Relaxed surfaces of BaNa2S2 (P-3m1)

Miller indices refer to the conventional cell with roughly a = 4.6 Å, c = 7.5 Å. A slab's termination, or an adsorbate's site, needn't be the most stable one. Unless it was free, the lattice is the bulk crystal's, which may come from another functional.

A (0001) slab (2 Ba, 4 Na and 4 S atoms), relaxed in r2SCAN:
10
Lattice="4.5751 0 0 -2.2875 3.9621 0 0 0 28.8643" pbc="T T F"
Na 0 2.641 7.972
S 2.288 1.321 8.859
Ba 0 0 10.704
S 0 2.641 12.53
Na 2.288 1.321 13.505
Na 0 2.641 15.359
S 2.288 1.321 16.334
Ba 0 0 18.16
S 0 2.641 20.005
Na 2.288 1.321 20.893

A (01-11) slab (4 Ba, 8 Na and 8 S atoms), relaxed in r2SCAN:
20
Lattice="4.5751 0 0 -2.2875 8.4474 0 0 0 28.3351" pbc="T T F"
Na 2.288 4.75 8.028
S 0 6.219 8.63
Ba 2.288 8.44 8.965
S 2.288 2.213 9.243
Na 0 3.703 9.955
Na 0 6.577 11.393
S 2.288 8.074 12.083
Ba 2.288 1.872 12.41
S 0 4.099 12.746
Na 2.288 5.573 13.443
Na 0 0.002 14.892
S 2.288 1.476 15.589
Ba 0 3.703 15.925
S 2.288 5.949 16.252
Na 0 7.446 16.942
Na 2.288 1.872 18.38
S 0 3.362 19.092
Ba 2.288 5.582 19.37
S 0 7.803 19.705
Na 0 0.826 20.307

A (01-13) slab (6 Ba, 12 Na and 12 S atoms), relaxed in r2SCAN:
30
Lattice="4.5751 0 0 -2.2875 14.0337 0 0 0 28.2695" pbc="T T F"
Na 0 3.691 7.977
S 2.288 2.119 8.185
Ba 0 0.105 8.898
S 0 12.007 9.711
Na 2.288 10.585 9.934
Na 2.288 6.918 10.056
S 0 5.439 10.18
Ba 2.288 3.34 11.022
S 0 1.249 11.847
Na 0 13.664 11.936
S 2.288 8.805 12.135
Na 0 10.448 12.075
Ba 0 6.713 13.092
S 2.288 4.668 13.959
Na 0 3.001 14.061
Na 2.288 13.778 14.208
S 0 12.112 14.311
Ba 2.288 10.067 15.177
S 0 7.974 16.135
Na 2.288 6.331 16.195
Na 2.288 3.115 16.333
S 0 1.496 16.423
Ba 0 13.439 17.247
S 2.288 11.341 18.09
Na 0 9.861 18.214
Na 0 6.194 18.335
S 2.288 4.772 18.559
Ba 0 2.64 19.372
S 2.288 0.627 20.085
Na 2.288 13.089 20.292

A (01-12) slab (6 Ba, 12 Na and 12 S atoms), relaxed in r2SCAN:
30
Lattice="4.5751 0 0 0 10.8836 0 0 0 30.23" pbc="T T F"
S 2.288 2.135 8.04
Na 0 3.647 8.096
Ba 0 0.022 8.385
Na 0 7.247 8.714
S 2.288 8.701 8.796
S 0 5.129 10.53
Na 2.288 6.741 10.816
Ba 2.288 2.892 11.042
Na 2.288 9.938 11.286
S 0 0.672 11.477
S 2.288 7.975 13.348
Na 0 9.608 13.526
Ba 0 5.769 13.747
Na 0 1.923 13.99
S 2.288 3.564 14.191
S 0 10.86 16.039
Na 2.288 1.617 16.24
Ba 2.288 8.655 16.483
Na 2.288 4.816 16.704
S 0 6.449 16.882
S 2.288 2.868 18.753
Na 0 4.486 18.944
Ba 0 0.648 19.188
Na 0 7.683 19.414
S 2.288 9.295 19.7
S 0 5.723 21.434
Na 2.288 7.177 21.516
Ba 2.288 3.518 21.845
Na 2.288 10.777 22.134
S 0 1.406 22.19
